Relaxed structures: P42/mnm MgTa2O6(100) on F-43m GaN(110)

1 cell of MgTa2O6(100) on 3 of GaN(110), with [010] along [001]; the film is strained by +4.0% and −4.5% in the plane and +0.9% along its normal. The learned potential PET-MAD placed the film on the substrate, for up to three pairs of terminations. DFT then relaxed up to 6 Å on each side of the interface, with the rest of the substrate held and the rest of the film rigid, and the same atoms of each slab alone.

The interface (36 Ga, 8 Mg, 36 N, 48 O and 16 Ta atoms), relaxed in r2SCAN+rVV10:
144
Lattice="0 4.4965 0 -9.5386 0 0 0 0 50.4" pbc="T T F"
N -9.536 3.362 6.678
N -6.356 3.362 6.678
N -3.177 3.362 6.678
Ga -7.947 2.466 6.906
Ga -4.767 2.466 6.906
Ga -1.588 2.466 6.906
Ga -9.537 0.015 8.236
Ga -6.357 0.015 8.236
Ga -3.177 0.015 8.236
N -7.947 1.116 8.276
N -4.768 1.116 8.276
N -1.588 1.116 8.276
Ga -7.948 2.258 9.887
Ga -4.768 2.258 9.887
Ga -1.589 2.258 9.887
N -6.358 3.382 9.86
N -3.179 3.382 9.86
N 0.001 3.382 9.86
Ga -6.359 0 11.453
Ga -3.179 0 11.453
Ga 0 0 11.453
N -7.949 1.124 11.453
N -4.769 1.124 11.453
N -1.59 1.124 11.453
Ga -7.949 2.248 13.043
Ga -4.769 2.248 13.043
Ga -1.59 2.248 13.043
N -6.359 3.372 13.043
N -3.179 3.372 13.043
N 0 3.372 13.043
Ga -6.359 0 14.633
Ga -3.179 0 14.633
Ga 0 0 14.633
N -7.949 1.124 14.633
N -4.769 1.124 14.633
N -1.59 1.124 14.633
Ga -7.949 2.248 16.223
Ga -4.769 2.248 16.223
Ga -1.59 2.248 16.223
N -6.359 3.372 16.223
N -3.179 3.372 16.223
N 0 3.372 16.223
Ga -6.359 0 17.812
Ga -3.179 0 17.812
Ga 0 0 17.812
N -7.949 1.124 17.812
N -4.769 1.124 17.812
N -1.59 1.124 17.812
Ga -7.949 2.248 19.402
Ga -4.771 2.246 19.404
Ga -1.589 2.246 19.404
N -6.358 3.369 19.39
N -3.18 3.368 19.395
N -0.002 3.369 19.39
Ga -9.534 0 20.968
Ga -6.364 0 20.968
Ga -3.18 0 20.97
N -7.949 1.127 20.989
N -4.768 1.124 21.003
N -1.592 1.124 21.003
N -6.356 3.366 22.537
N -0.005 3.366 22.537
Ga -7.949 2.238 22.613
Ga -4.775 2.256 22.598
Ga -1.585 2.257 22.597
N -3.18 3.369 22.554
Ga -3.181 0.044 24.085
Ga -9.521 0.05 24.075
Ga -6.379 0.051 24.076
N -7.95 1.1 24.188
N -4.759 1.13 24.236
N -1.602 1.13 24.236
O -6.217 3.224 25.38
O -3.18 3.234 25.434
O -0.145 3.225 25.38
Mg -7.95 2.177 26.03
Ta -4.808 2.167 26.115
Ta -1.555 2.167 26.113
O -6.237 1.115 26.925
O -0.126 1.117 26.925
O -3.18 1.197 26.859
O -7.951 3.435 27.664
O -4.846 3.395 27.67
O -1.515 3.396 27.67
Ta -9.531 4.356 28.486
Ta -6.373 4.355 28.487
Mg -3.181 4.395 28.457
O -7.95 0.822 29.298
O -4.894 0.867 29.381
O -1.467 0.867 29.385
O -6.28 3.105 29.97
O -3.179 3.063 30.026
O -0.083 3.106 29.971
Mg -7.949 2.146 30.861
Ta -4.758 2.144 30.861
Ta -1.603 2.147 30.863
O -3.183 1.263 31.74
O -6.259 1.22 31.792
O -0.1 1.224 31.795
O -4.869 3.475 32.298
O -1.49 3.469 32.306
O -7.952 3.51 32.358
Ta -9.526 4.394 33.238
Ta -6.372 4.392 33.235
Mg -3.179 4.396 33.238
O -7.943 0.779 34.116
O -4.866 0.817 34.169
O -1.49 0.817 34.173
O -3.173 3.025 34.729
O -6.259 3.06 34.672
O -0.098 3.07 34.681
Mg -7.949 2.146 35.611
Ta -4.758 2.144 35.611
Ta -1.603 2.147 35.614
O -6.259 1.22 36.542
O -0.1 1.224 36.546
O -3.183 1.263 36.491
O -4.869 3.475 37.048
O -7.952 3.51 37.108
O -1.49 3.469 37.057
Ta -9.526 4.394 37.989
Ta -6.372 4.392 37.985
Mg -3.179 4.396 37.989
O -7.948 0.793 38.845
O -4.875 0.812 38.906
O -1.488 0.811 38.908
O -6.259 3.066 39.445
O -0.102 3.067 39.448
O -3.179 3.055 39.508
Mg -7.95 2.183 40.373
Ta -4.735 2.162 40.357
Ta -1.629 2.163 40.355
O -6.292 1.141 41.223
O -0.068 1.135 41.22
O -3.182 1.188 41.205
O -4.921 3.293 41.868
O -1.432 3.283 41.872
O -7.947 3.285 42.052
Ta -9.52 0.01 42.696
Ta -6.388 0.011 42.697
Mg -3.191 4.487 42.871
O -7.955 0.693 43.63
O -4.966 0.45 43.742
O -1.41 0.457 43.732

The strained slab of P42/mnm MgTa2O6(100) alone (8 Mg, 48 O and 16 Ta atoms), relaxed in r2SCAN+rVV10:
72
Lattice="0 4.4965 0 -9.5386 0 0 0 0 32" pbc="T T F"
O -6.177 2.721 6.696
O -0.192 2.719 6.691
O -3.184 2.941 6.795
Mg -7.955 2.254 7.548
Ta -4.751 2.254 7.724
Ta -1.617 2.255 7.723
O -3.181 1.039 8.38
O -6.196 1.024 8.542
O -0.165 1.029 8.544
O -7.952 3.429 9.221
O -4.839 3.37 9.204
O -1.524 3.374 9.202
Ta -9.508 4.406 10.064
Ta -6.396 4.403 10.063
Mg -3.182 4.421 10.051
O -7.951 0.802 10.908
O -4.875 0.816 10.976
O -1.488 0.816 10.979
O -6.259 3.059 11.512
O -0.107 3.06 11.513
O -3.18 3.039 11.576
Mg -7.95 2.142 12.435
Ta -4.759 2.14 12.435
Ta -1.604 2.144 12.438
O -3.184 1.26 13.315
O -6.26 1.217 13.366
O -0.101 1.221 13.37
O -7.953 3.507 13.932
O -4.87 3.472 13.873
O -1.491 3.465 13.881
Ta -9.527 4.391 14.813
Ta -6.373 4.389 14.81
Mg -3.18 4.393 14.813
O -7.944 0.776 15.691
O -4.867 0.814 15.744
O -1.491 0.814 15.748
O -6.26 3.057 16.247
O -3.174 3.021 16.304
O -0.098 3.067 16.255
Mg -7.95 2.142 17.186
Ta -4.759 2.14 17.186
Ta -1.604 2.144 17.188
O -6.26 1.217 18.117
O -0.101 1.221 18.12
O -3.184 1.26 18.066
O -4.87 3.472 18.623
O -1.491 3.465 18.631
O -7.953 3.507 18.683
Ta -9.527 4.391 19.563
Ta -6.373 4.389 19.56
Mg -3.18 4.393 19.563
O -7.949 0.789 20.42
O -4.876 0.809 20.481
O -1.489 0.807 20.483
O -6.26 3.062 21.019
O -0.103 3.063 21.022
O -3.18 3.052 21.083
Mg -7.951 2.179 21.948
Ta -4.736 2.159 21.932
Ta -1.63 2.159 21.93
O -6.293 1.137 22.798
O -0.069 1.132 22.794
O -3.183 1.185 22.779
O -4.922 3.29 23.443
O -1.433 3.28 23.447
O -7.948 3.281 23.627
Ta -9.521 0.007 24.27
Ta -6.389 0.008 24.272
Mg -3.192 4.484 24.445
O -7.956 0.689 25.204
O -4.967 0.447 25.317
O -1.411 0.453 25.307
